Relaxed structures from a DFT study of B on Si's site in SiGe (F-43m)

They can include metastable forms and reference structures, such as a clean host or a free molecule. Learned potentials proposed many of the starting structures, and made any amorphous part.

A periodic cell (BGe128Si127, charge -1), relaxed in HSE06:
256
Lattice="-11.1025 11.1025 11.1025 11.1025 -11.1025 11.1025 11.1025 11.1025 -11.1025" pbc="T T T"
Ge 8.327 8.323 -8.325
Ge 11.1 11.102 -8.325
Si 6.938 9.713 -6.937
Si 12.49 9.711 -6.94
Si 9.709 12.489 -6.933
Ge 8.326 5.551 -5.551
Ge 11.1 8.323 -5.553
Ge 5.547 8.33 -5.545
Ge 8.316 11.103 -5.541
Ge 5.55 13.88 -5.547
Si 4.165 4.165 -4.162
Si 6.938 6.939 -4.163
Si 12.492 6.921 -4.182
Si 4.16 9.718 -4.153
Si 9.712 9.712 -4.163
Si 4.159 15.262 -4.157
Si 6.92 12.488 -4.145
Ge 2.775 2.777 -2.775
Ge 8.328 2.777 -2.779
Ge 11.1 5.55 -2.78
Ge 16.65 5.548 -2.782
Ge 5.547 5.557 -2.772
Ge 8.321 8.33 -2.772
Ge 13.877 8.316 -2.786
Ge 11.101 11.102 -2.775
Ge 2.776 13.879 -2.759
Ge 8.323 13.879 -2.774
Ge 2.776 19.426 -2.774
Ge 2.766 8.359 -2.743
Ge 5.519 11.111 -2.743
Si 1.388 4.167 -1.386
Si 6.938 4.165 -1.389
Si 12.49 4.162 -1.391
Si 4.16 6.949 -1.384
Si 9.713 6.939 -1.39
Si 6.929 9.717 -1.384
Si 12.491 9.709 -1.393
Si 9.711 12.489 -1.387
Si 6.932 15.262 -1.384
Si 4.158 18.035 -1.384
Si 1.386 20.814 -1.387
Si 1.402 9.768 -1.334
Si 4.109 12.476 -1.334
Si 1.373 15.212 -1.334
Ge 8.326 -0.001 -0.001
Ge 19.429 -0.001 -0.001
Ge 5.551 2.777 0
Ge 11.1 2.778 -0.001
Ge 16.653 2.776 -0.002
Ge 2.773 5.558 0.004
Ge 8.316 5.561 0.001
Ge 13.878 5.551 -0.002
Ge -0.001 8.344 0
Ge 11.101 8.327 0
Ge 5.519 8.359 0.01
Ge 8.319 11.105 0.003
Ge 5.534 13.879 -0.001
Ge 2.776 16.637 -0.001
Ge 0.002 19.422 0.003
Ge 2.623 11.254 0.152
Ge 0.151 13.727 0.151
Si 1.387 1.388 1.388
Si 6.939 1.387 1.388
Si 12.49 1.387 1.388
Si 18.041 1.388 1.388
Si -1.387 4.167 1.389
Si 4.162 4.166 1.388
Si 9.709 4.168 1.387
Si 15.271 4.169 1.389
Si 12.49 6.939 1.388
Si 1.387 6.954 1.388
Si 6.921 6.957 1.386
Si 9.711 9.715 1.387
Si -1.335 9.768 1.402
Si 4.109 9.768 1.374
B 1.387 12.49 1.387
Si 6.924 12.49 1.388
Si -1.335 15.213 1.374
Si 4.109 15.212 1.402
Si 1.387 18.027 1.388
Si -1.388 20.814 1.387
Ge 0.151 11.254 2.624
Ge 2.623 13.727 2.624
Ge 13.878 -2.776 2.777
Ge 5.55 -0.002 2.776
Ge 11.1 -0.003 2.777
Ge 16.653 0 2.777
Ge -2.776 2.777 2.776
Ge 2.778 2.776 2.779
Ge 8.327 2.776 2.778
Ge 13.88 2.778 2.776
Ge 0.003 5.558 2.774
Ge 5.55 5.555 2.778
Ge 11.102 5.551 2.777
Ge 2.776 8.343 2.777
Ge 8.323 8.328 2.777
Ge -2.744 8.359 2.767
Ge 5.534 11.101 2.777
Ge 11.101 11.1 2.778
Ge -2.76 13.88 2.777
Ge 8.319 13.875 2.773
Ge -0.002 16.637 2.777
Ge 5.518 16.622 2.766
Ge 2.772 19.422 2.773
Si 1.373 9.768 4.11
Si -1.335 12.476 4.11
Si 4.109 12.505 4.11
Si 1.401 15.212 4.11
Si 9.712 -4.165 4.166
Si 15.267 -4.162 4.166
Si 6.938 -1.39 4.166
Si 12.49 -1.387 4.167
Si 4.169 1.388 4.169
Si 9.715 1.388 4.167
Si 15.265 1.387 4.167
Si -4.163 4.165 4.166
Si 1.387 4.166 4.163
Si 6.94 4.165 4.166
Si 12.49 4.162 4.167
Si -1.385 6.949 4.161
Si 4.159 6.945 4.16
Si 9.712 6.938 4.165
Si -4.154 9.718 4.161
Si 6.932 9.719 4.159
Si 12.489 9.709 4.169
Si 9.711 12.491 4.163
Si -4.158 15.262 4.16
Si 6.928 15.263 4.16
Si -1.385 18.035 4.159
Si 4.159 18.031 4.16
Ge 5.547 -2.782 5.548
Ge -2.773 5.557 5.548
Ge -5.546 8.33 5.548
Ge 0.009 8.359 5.52
Ge -2.744 11.112 5.52
Ge 2.776 11.102 5.534
Ge 8.322 11.101 5.55
Ge -0.002 13.879 5.535
Ge 5.518 13.869 5.519
Ge 2.766 16.622 5.519
Ge 13.876 -5.541 5.562
Ge 11.1 -2.775 5.555
Ge 2.776 -0.002 5.551
Ge 8.328 -0.002 5.555
Ge 13.875 0.003 5.559
Ge -0.001 2.777 5.551
Ge 5.562 2.774 5.562
Ge 11.105 2.773 5.559
Ge 8.33 5.548 5.558
Ge 13.88 5.55 5.555
Ge 2.777 5.555 5.551
Ge 5.55 8.327 5.551
Ge 11.103 8.316 5.562
Ge -5.548 13.88 5.551
Si 9.712 -6.937 6.939
Si 6.939 -4.164 6.939
Si 4.165 -1.39 6.938
Si 9.718 -1.384 6.946
Si 1.388 1.387 6.94
Si -1.39 4.165 6.938
Si 4.165 4.165 6.941
Si 9.717 4.16 6.949
Si -4.164 6.939 6.939
Si 6.938 6.939 6.939
Si 1.385 6.957 6.921
Si -6.938 9.713 6.938
Si -1.385 9.718 6.929
Si 4.158 9.719 6.932
Si 9.712 9.713 6.94
Si -4.146 12.488 6.921
Si 1.387 12.49 6.924
Si 6.92 12.493 6.921
Si -1.385 15.262 6.933
Si 4.16 15.263 6.929
Si 12.492 -4.145 6.958
Si 6.957 1.39 6.958
Si 12.49 1.388 6.954
Si 12.487 6.921 6.957
Ge 11.1 -5.548 8.329
Ge 8.327 -2.776 8.328
Ge 5.555 -0.002 8.329
Ge 11.101 -0.001 8.344
Ge 2.777 2.776 8.328
Ge 5.557 5.548 8.331
Ge -5.552 5.551 8.327
Ge 0 5.562 8.317
Ge -2.773 8.33 8.321
Ge 2.776 8.328 8.323
Ge 8.329 8.321 8.33
Ge -5.542 11.103 8.317
Ge 0.002 11.105 8.32
Ge 5.549 11.101 8.323
Ge 11.101 11.101 8.327
Ge 2.772 13.875 8.319
Ge 8.315 13.877 8.316
Ge 8.358 2.766 8.359
Ge 11.111 5.519 8.359
Si 6.938 -6.937 9.713
Si 4.165 -4.164 9.713
Si 9.718 -4.157 9.719
Si 6.945 -1.384 9.719
Si 4.166 1.388 9.716
Si 1.386 4.168 9.71
Si 6.948 4.16 9.718
Si -1.391 6.939 9.713
Si 4.164 6.938 9.713
Si 9.717 6.929 9.718
Si -4.163 9.712 9.713
Si 1.386 9.715 9.712
Si 6.939 9.713 9.713
Si -6.934 12.489 9.71
Si -1.388 12.489 9.712
Si 4.162 12.491 9.711
Si 9.709 12.492 9.709
Si 9.768 1.402 9.769
Ge 11.1 -8.326 11.101
Ge 8.328 -5.547 11.101
Ge 5.555 -2.774 11.101
Ge 2.776 -0.003 11.101
Ge 8.343 -0.001 11.102
Ge -0.002 2.777 11.101
Ge 5.558 2.773 11.106
Ge -2.78 5.549 11.101
Ge 8.358 5.519 11.112
Ge 2.776 5.551 11.103
Ge -5.554 8.323 11.101
Ge -0.001 8.327 11.101
Ge 5.561 8.316 11.103
Ge -8.325 11.102 11.101
Ge 2.777 11.1 11.101
Si 6.957 -4.145 12.493
Si 4.166 -1.387 12.491
Si 1.387 1.388 12.491
Si 6.953 1.388 12.491
Si -1.392 4.162 12.491
Si 4.166 4.162 12.49
Si -4.183 6.921 12.493
Si 1.387 6.939 12.491
Si 6.956 6.921 12.488
Si -6.941 9.711 12.491
Si -1.394 9.709 12.492
Si 4.168 9.709 12.489
Ge 5.562 -5.541 13.877
Ge 2.777 -2.776 13.879
Ge 5.558 0.003 13.876
Ge 2.776 2.778 13.881
Ge -0.003 5.551 13.879
Ge 5.554 5.55 13.88
Ge -2.787 8.316 13.877
Si 4.165 -4.163 15.268
Si 4.166 1.387 15.266
Si 1.388 4.169 15.272
Ge 2.776 0 16.654
Ge -0.003 2.776 16.654
Ge -2.783 5.548 16.651
Si 1.387 1.388 18.042

A periodic cell (BGe128Si127, charge -1), relaxed in DD-r2SCAN (7.7% exact exchange):
256
Lattice="-11.077 11.077 11.077 11.077 -11.077 11.077 11.077 11.077 -11.077" pbc="T T T"
Ge 8.308 8.304 -8.306
Ge 11.074 11.076 -8.305
Si 6.922 9.69 -6.921
Si 12.461 9.689 -6.924
Si 9.687 12.461 -6.918
Ge 8.307 5.538 -5.538
Ge 5.534 8.311 -5.532
Ge 11.075 8.304 -5.539
Ge 8.297 11.078 -5.528
Ge 5.537 13.848 -5.535
Si 4.155 4.156 -4.153
Si 6.922 6.923 -4.153
Si 12.463 6.905 -4.171
Si 9.69 9.691 -4.153
Si 4.15 9.696 -4.143
Si 6.905 12.46 -4.136
Si 4.149 15.227 -4.147
Ge 2.769 2.771 -2.769
Ge 8.309 2.771 -2.773
Ge 5.534 5.545 -2.765
Ge 11.075 5.537 -2.773
Ge 16.611 5.535 -2.775
Ge 8.301 8.311 -2.765
Ge 13.845 8.298 -2.779
Ge 11.075 11.077 -2.769
Ge 2.77 13.847 -2.753
Ge 8.304 13.848 -2.768
Ge 2.77 19.381 -2.768
Ge 2.76 8.339 -2.738
Ge 5.507 11.086 -2.738
Si 1.384 4.157 -1.383
Si 6.922 4.156 -1.386
Si 12.461 4.153 -1.387
Si 4.15 6.933 -1.381
Si 9.69 6.924 -1.386
Si 6.912 9.696 -1.381
Si 12.462 9.687 -1.39
Si 9.689 12.461 -1.383
Si 6.916 15.227 -1.38
Si 4.149 17.994 -1.38
Si 1.384 20.766 -1.383
Si 1.398 9.745 -1.332
Si 4.101 12.448 -1.332
Si 1.37 15.178 -1.332
Ge 8.307 0 -0.001
Ge 19.384 -0.001 0
Ge 5.538 2.771 0
Ge 11.074 2.772 -0.001
Ge 16.615 2.77 -0.001
Ge 2.766 5.545 0.003
Ge 8.297 5.549 0.001
Ge 13.846 5.538 -0.001
Ge 5.507 8.339 0.009
Ge 11.075 8.308 0
Ge 8.3 11.08 0.003
Ge 5.522 13.847 -0.001
Ge 2.77 16.6 -0.001
Ge 0.002 19.378 0.003
Ge 2.62 11.225 0.149
Ge 0.148 13.698 0.148
Si 1.384 1.385 1.385
Si 6.923 1.385 1.385
Si 12.461 1.385 1.385
Si 18 1.385 1.385
Si -1.384 4.157 1.385
Si 4.152 4.157 1.385
Si 9.687 4.159 1.384
Si 15.236 4.159 1.386
Si 1.384 6.937 1.385
Si 6.905 6.941 1.383
Si 12.461 6.923 1.385
Si -1.333 9.745 1.399
Si 4.101 9.745 1.371
Si 9.689 9.693 1.385
B 1.384 12.462 1.385
Si 6.908 12.462 1.385
Si -1.333 15.178 1.371
Si 4.101 15.178 1.399
Si 1.384 17.986 1.385
Si -1.384 20.766 1.384
Ge 0.148 11.225 2.621
Ge 2.62 13.698 2.621
Ge 13.846 -2.769 2.771
Ge 5.538 -0.002 2.77
Ge 11.074 -0.002 2.77
Ge 16.615 0 2.771
Ge -2.77 2.771 2.77
Ge 2.771 2.77 2.772
Ge 8.307 2.77 2.771
Ge 13.848 2.772 2.77
Ge 0.002 5.545 2.767
Ge 5.537 5.542 2.771
Ge 11.076 5.538 2.771
Ge -2.739 8.339 2.761
Ge 2.77 8.324 2.771
Ge 8.303 8.309 2.771
Ge 5.522 11.076 2.771
Ge 11.076 11.075 2.772
Ge -2.754 13.847 2.771
Ge 8.3 13.844 2.767
Ge -0.002 16.6 2.77
Ge 5.507 16.584 2.761
Ge 2.766 19.378 2.767
Si 1.37 9.745 4.102
Si -1.333 12.448 4.102
Si 4.101 12.475 4.102
Si 1.398 15.178 4.102
Si 9.69 -4.155 4.156
Si 15.232 -4.153 4.156
Si 6.922 -1.387 4.156
Si 12.462 -1.384 4.157
Si 4.159 1.386 4.159
Si 9.693 1.385 4.157
Si 15.229 1.384 4.157
Si -4.154 4.156 4.156
Si 1.384 4.157 4.153
Si 6.923 4.156 4.156
Si 12.461 4.153 4.157
Si -1.382 6.933 4.151
Si 4.149 6.93 4.15
Si 9.69 6.922 4.156
Si -4.144 9.696 4.151
Si 6.916 9.696 4.15
Si 12.46 9.687 4.16
Si 9.689 12.462 4.153
Si -4.148 15.227 4.15
Si 6.912 15.228 4.151
Si -1.381 17.994 4.15
Si 4.15 17.99 4.151
Ge 13.845 -5.528 5.549
Ge 5.534 -2.775 5.535
Ge 11.075 -2.768 5.542
Ge 2.769 -0.001 5.539
Ge 8.308 -0.002 5.542
Ge 13.843 0.003 5.546
Ge -0.001 2.771 5.539
Ge 5.548 2.768 5.549
Ge 11.079 2.767 5.546
Ge -2.766 5.545 5.535
Ge 2.77 5.542 5.538
Ge 8.311 5.535 5.545
Ge 13.847 5.537 5.542
Ge -5.533 8.311 5.535
Ge 0.008 8.339 5.508
Ge 5.538 8.308 5.539
Ge 11.078 8.298 5.549
Ge -2.739 11.086 5.508
Ge 2.77 11.076 5.523
Ge 8.303 11.075 5.538
Ge -5.535 13.848 5.538
Ge -0.002 13.847 5.523
Ge 5.507 13.837 5.508
Ge 2.76 16.584 5.508
Si 9.69 -6.921 6.923
Si 6.922 -4.154 6.923
Si 12.463 -4.136 6.941
Si 4.155 -1.386 6.923
Si 9.696 -1.381 6.93
Si 1.384 1.385 6.923
Si 6.94 1.387 6.941
Si 12.461 1.385 6.938
Si -1.387 4.156 6.923
Si 4.155 4.156 6.924
Si 9.695 4.151 6.934
Si -4.154 6.923 6.923
Si 1.382 6.941 6.906
Si 6.923 6.923 6.924
Si 12.459 6.906 6.941
Si -6.922 9.69 6.923
Si -1.382 9.696 6.913
Si 4.149 9.696 6.917
Si 9.69 9.691 6.924
Si -4.137 12.46 6.906
Si 1.384 12.462 6.909
Si 6.905 12.464 6.906
Si -1.381 15.227 6.917
Si 4.15 15.228 6.913
Ge 11.075 -5.535 8.309
Ge 8.307 -2.769 8.308
Ge 5.542 -0.002 8.309
Ge 11.075 -0.001 8.324
Ge 2.77 2.77 8.308
Ge 8.338 2.76 8.339
Ge -5.539 5.538 8.308
Ge 0.001 5.549 8.298
Ge 5.544 5.535 8.312
Ge 11.085 5.507 8.339
Ge -2.766 8.311 8.302
Ge 2.77 8.309 8.304
Ge 8.311 8.302 8.311
Ge -5.529 11.078 8.298
Ge 0.002 11.08 8.301
Ge 5.537 11.075 8.304
Ge 11.076 11.076 8.308
Ge 2.766 13.844 8.301
Ge 8.297 13.845 8.298
Si 6.922 -6.921 9.691
Si 4.155 -4.155 9.691
Si 9.696 -4.147 9.697
Si 6.929 -1.381 9.697
Si 4.156 1.385 9.694
Si 9.744 1.398 9.745
Si 1.383 4.159 9.687
Si 6.933 4.151 9.696
Si -1.387 6.924 9.691
Si 4.155 6.922 9.691
Si 9.695 6.913 9.696
Si -4.154 9.69 9.691
Si 1.384 9.693 9.69
Si 6.923 9.691 9.691
Si -6.918 12.461 9.687
Si -1.384 12.461 9.69
Si 4.152 12.462 9.689
Si 9.686 12.463 9.687
Ge 11.074 -8.307 11.075
Ge 8.308 -5.535 11.075
Ge 5.542 -2.768 11.076
Ge 11.075 -2.753 11.076
Ge 2.77 -0.002 11.075
Ge 8.323 -0.001 11.076
Ge -0.001 2.772 11.075
Ge 5.545 2.767 11.08
Ge -2.773 5.537 11.076
Ge 2.77 5.538 11.077
Ge 8.338 5.507 11.086
Ge -5.54 8.304 11.076
Ge -0.001 8.308 11.076
Ge 5.548 8.298 11.078
Ge -8.306 11.076 11.075
Ge 2.771 11.075 11.076
Si 6.94 -4.136 12.464
Si 4.156 -1.384 12.462
Si 1.384 1.385 12.462
Si 6.937 1.385 12.462
Si -1.388 4.153 12.462
Si 4.156 4.153 12.462
Si -4.172 6.905 12.464
Si 1.384 6.923 12.462
Si 6.94 6.905 12.46
Si -6.925 9.689 12.462
Si -1.39 9.687 12.463
Si 4.159 9.687 12.461
Ge 5.548 -5.528 13.845
Ge 2.77 -2.769 13.847
Ge 5.545 0.003 13.844
Ge 2.77 2.772 13.849
Ge -0.002 5.538 13.847
Ge 5.542 5.537 13.848
Ge -2.78 8.297 13.845
Si 4.155 -4.153 15.233
Si 4.156 1.384 15.23
Si 1.385 4.159 15.237
Ge 2.77 0 16.616
Ge -0.002 2.77 16.616
Ge -2.776 5.535 16.612
Si 1.384 1.385 18

A periodic cell (BGe128Si127, charge -1), relaxed in r2SCAN:
256
Lattice="-11.0935 11.0935 11.0935 11.0935 -11.0935 11.0935 11.0935 11.0935 -11.0935" pbc="T T T"
Ge 8.321 8.317 -8.318
Ge 11.091 11.093 -8.318
Si 6.932 9.705 -6.931
Si 12.48 9.704 -6.934
Si 9.701 12.479 -6.928
Ge 8.32 5.547 -5.547
Ge 5.543 8.324 -5.54
Ge 11.091 8.317 -5.548
Ge 8.309 11.095 -5.536
Ge 5.545 13.869 -5.543
Si 4.161 4.162 -4.159
Si 6.933 6.934 -4.16
Si 12.482 6.916 -4.178
Si 9.704 9.705 -4.159
Si 4.155 15.25 -4.153
Si 4.156 9.71 -4.15
Si 6.915 12.478 -4.142
Ge 2.773 2.775 -2.773
Ge 8.321 2.775 -2.777
Ge 11.091 5.546 -2.777
Ge 16.636 5.543 -2.779
Ge 5.543 5.553 -2.77
Ge 8.313 8.324 -2.77
Ge 13.865 8.31 -2.783
Ge 11.091 11.093 -2.773
Ge 2.774 13.868 -2.757
Ge 8.316 13.869 -2.772
Ge 2.775 19.41 -2.772
Ge 2.764 8.351 -2.742
Ge 5.515 11.103 -2.742
Si 1.387 4.163 -1.385
Si 6.932 4.162 -1.388
Si 12.48 4.159 -1.39
Si 4.156 6.944 -1.383
Si 9.704 6.934 -1.388
Si 6.923 9.71 -1.383
Si 12.48 9.702 -1.392
Si 9.703 12.48 -1.385
Si 6.926 15.25 -1.382
Si 4.155 18.02 -1.382
Si 1.386 20.797 -1.385
Si 1.4 9.76 -1.334
Si 4.107 12.467 -1.334
Si 1.372 15.201 -1.334
Ge 8.32 0 -0.001
Ge 19.413 -0.001 0
Ge 5.546 2.775 0
Ge 11.091 2.776 -0.001
Ge 16.639 2.774 -0.001
Ge 13.867 5.547 -0.001
Ge 2.77 5.554 0.003
Ge 8.309 5.557 0.001
Ge -0.002 8.336 -0.001
Ge 11.091 8.32 0
Ge 5.515 8.352 0.009
Ge 8.313 11.096 0.003
Ge 5.53 13.868 -0.001
Ge 2.774 16.624 -0.001
Ge 0.002 19.407 0.003
Ge 2.624 11.242 0.149
Ge 0.148 13.718 0.149
Si 1.386 1.387 1.387
Si 6.933 1.387 1.387
Si 12.48 1.387 1.387
Si 18.026 1.387 1.387
Si -1.386 4.163 1.387
Si 4.159 4.163 1.387
Si 9.701 4.165 1.386
Si 15.258 4.165 1.388
Si 1.386 6.948 1.387
Si 12.48 6.934 1.387
Si 6.915 6.951 1.385
Si 9.703 9.708 1.387
Si -1.335 9.76 1.401
Si 4.107 9.76 1.373
B 1.386 12.48 1.387
Si 6.919 12.48 1.387
Si -1.335 15.201 1.373
Si 4.107 15.201 1.401
Si 1.386 18.013 1.387
Si -1.386 20.797 1.386
Ge 0.148 11.242 2.625
Ge 2.624 13.718 2.625
Ge 13.867 -2.773 2.775
Ge 5.546 -0.002 2.774
Ge 11.091 -0.002 2.775
Ge 16.639 0 2.775
Ge -2.774 2.775 2.774
Ge 2.775 2.774 2.776
Ge 8.32 2.774 2.775
Ge 13.869 2.776 2.775
Ge 11.093 5.547 2.775
Ge 0.002 5.554 2.771
Ge 5.545 5.55 2.776
Ge 2.774 8.336 2.775
Ge 8.316 8.321 2.776
Ge -2.743 8.351 2.765
Ge 5.53 11.093 2.775
Ge 11.092 11.091 2.776
Ge -2.758 13.868 2.775
Ge 8.313 13.864 2.771
Ge -0.002 16.624 2.775
Ge 5.515 16.609 2.765
Ge 2.77 19.407 2.771
Si 1.372 9.76 4.108
Si -1.335 12.467 4.108
Si 4.107 12.494 4.107
Si 1.4 15.201 4.107
Si 9.704 -4.161 4.162
Si 15.255 -4.159 4.162
Si 6.932 -1.389 4.162
Si 12.48 -1.386 4.164
Si 4.165 1.388 4.166
Si 9.707 1.387 4.164
Si 15.252 1.386 4.164
Si -4.16 4.162 4.162
Si 1.386 4.163 4.159
Si 6.934 4.162 4.162
Si 12.479 4.159 4.164
Si -1.384 6.944 4.157
Si 4.155 6.94 4.156
Si 9.704 6.933 4.162
Si -4.15 9.71 4.157
Si 6.926 9.711 4.156
Si 12.479 9.702 4.166
Si 9.703 12.481 4.159
Si -4.154 15.25 4.156
Si 6.923 15.25 4.157
Si -1.383 18.02 4.156
Si 4.156 18.017 4.157
Ge 5.543 -2.779 5.544
Ge 2.773 -0.001 5.547
Ge -0.001 2.775 5.547
Ge -2.77 5.553 5.544
Ge 2.775 5.55 5.546
Ge -5.541 8.324 5.544
Ge 5.546 8.32 5.547
Ge 0.008 8.351 5.516
Ge -2.743 11.102 5.516
Ge 2.774 11.093 5.531
Ge 8.316 11.092 5.546
Ge -5.544 13.869 5.546
Ge -0.002 13.868 5.531
Ge 5.515 13.858 5.516
Ge 2.764 16.609 5.516
Ge 13.865 -5.536 5.557
Ge 11.091 -2.772 5.551
Ge 8.321 -0.002 5.551
Ge 13.864 0.003 5.554
Ge 5.556 2.772 5.557
Ge 11.096 2.771 5.554
Ge 8.323 5.543 5.553
Ge 13.868 5.546 5.551
Ge 11.094 8.31 5.557
Si 9.704 -6.931 6.933
Si 6.933 -4.16 6.934
Si 4.161 -1.389 6.933
Si 9.71 -1.383 6.94
Si 1.386 1.387 6.934
Si 12.48 1.387 6.948
Si -1.389 4.162 6.933
Si 4.161 4.162 6.935
Si 9.709 4.157 6.944
Si -4.161 6.934 6.934
Si 6.933 6.933 6.934
Si 1.384 6.951 6.916
Si -6.932 9.705 6.933
Si -1.384 9.71 6.924
Si 4.155 9.711 6.927
Si 9.704 9.705 6.935
Si -4.143 12.478 6.916
Si 1.386 12.48 6.92
Si 6.915 12.482 6.916
Si -1.383 15.25 6.927
Si 4.156 15.25 6.923
Si 12.482 -4.142 6.952
Si 6.951 1.389 6.952
Si 12.477 6.916 6.951
Ge 11.091 -5.543 8.322
Ge 8.32 -2.773 8.321
Ge 5.55 -0.002 8.322
Ge 11.092 -0.001 8.336
Ge 2.774 2.774 8.321
Ge -5.547 5.547 8.321
Ge 5.552 5.543 8.324
Ge 0.001 5.557 8.31
Ge -2.77 8.324 8.314
Ge 2.775 8.321 8.317
Ge 8.323 8.314 8.324
Ge -5.537 11.095 8.31
Ge 0.002 11.096 8.314
Ge 5.545 11.092 8.317
Ge 11.092 11.092 8.321
Ge 2.77 13.864 8.313
Ge 8.309 13.866 8.31
Ge 8.351 2.764 8.352
Ge 11.102 5.515 8.352
Si 6.932 -6.931 9.705
Si 4.161 -4.161 9.705
Si 9.71 -4.154 9.711
Si 6.939 -1.383 9.711
Si 4.163 1.387 9.708
Si 1.385 4.165 9.702
Si 6.943 4.157 9.71
Si -1.389 6.934 9.705
Si 4.161 6.933 9.705
Si 9.709 6.923 9.71
Si -4.16 9.705 9.705
Si 1.386 9.708 9.704
Si 6.934 9.705 9.705
Si -6.929 12.479 9.702
Si -1.386 12.48 9.704
Si 4.158 12.481 9.704
Si 9.701 12.481 9.702
Si 9.759 1.4 9.76
Ge 11.091 -8.319 11.091
Ge 8.321 -5.543 11.092
Ge 5.55 -2.772 11.092
Ge 2.774 -0.002 11.092
Ge 8.336 -0.001 11.093
Ge -0.001 2.776 11.092
Ge 5.553 2.771 11.097
Ge -2.778 5.545 11.092
Ge 2.774 5.547 11.093
Ge 8.351 5.516 11.103
Ge -5.549 8.316 11.092
Ge -0.001 8.32 11.092
Ge 5.556 8.31 11.095
Ge -8.318 11.093 11.091
Ge 2.775 11.091 11.093
Si 6.951 -4.142 12.483
Si 4.163 -1.386 12.481
Si 1.386 1.387 12.481
Si 6.947 1.387 12.48
Si -1.39 4.159 12.481
Si 4.163 4.159 12.48
Si -4.178 6.916 12.483
Si 1.386 6.933 12.48
Si 6.951 6.916 12.478
Si -6.935 9.704 12.481
Si -1.393 9.701 12.481
Si 4.165 9.702 12.48
Ge 5.557 -5.536 13.866
Ge 2.774 -2.773 13.868
Ge 5.553 0.003 13.864
Ge 2.774 2.776 13.869
Ge -0.002 5.547 13.868
Ge 5.55 5.545 13.869
Ge -2.784 8.31 13.866
Si 4.161 -4.159 15.256
Si 4.163 1.386 15.253
Si 1.387 4.165 15.259
Ge 2.774 0 16.64
Ge -0.002 2.774 16.64
Ge -2.78 5.543 16.637
Si 1.386 1.387 18.027
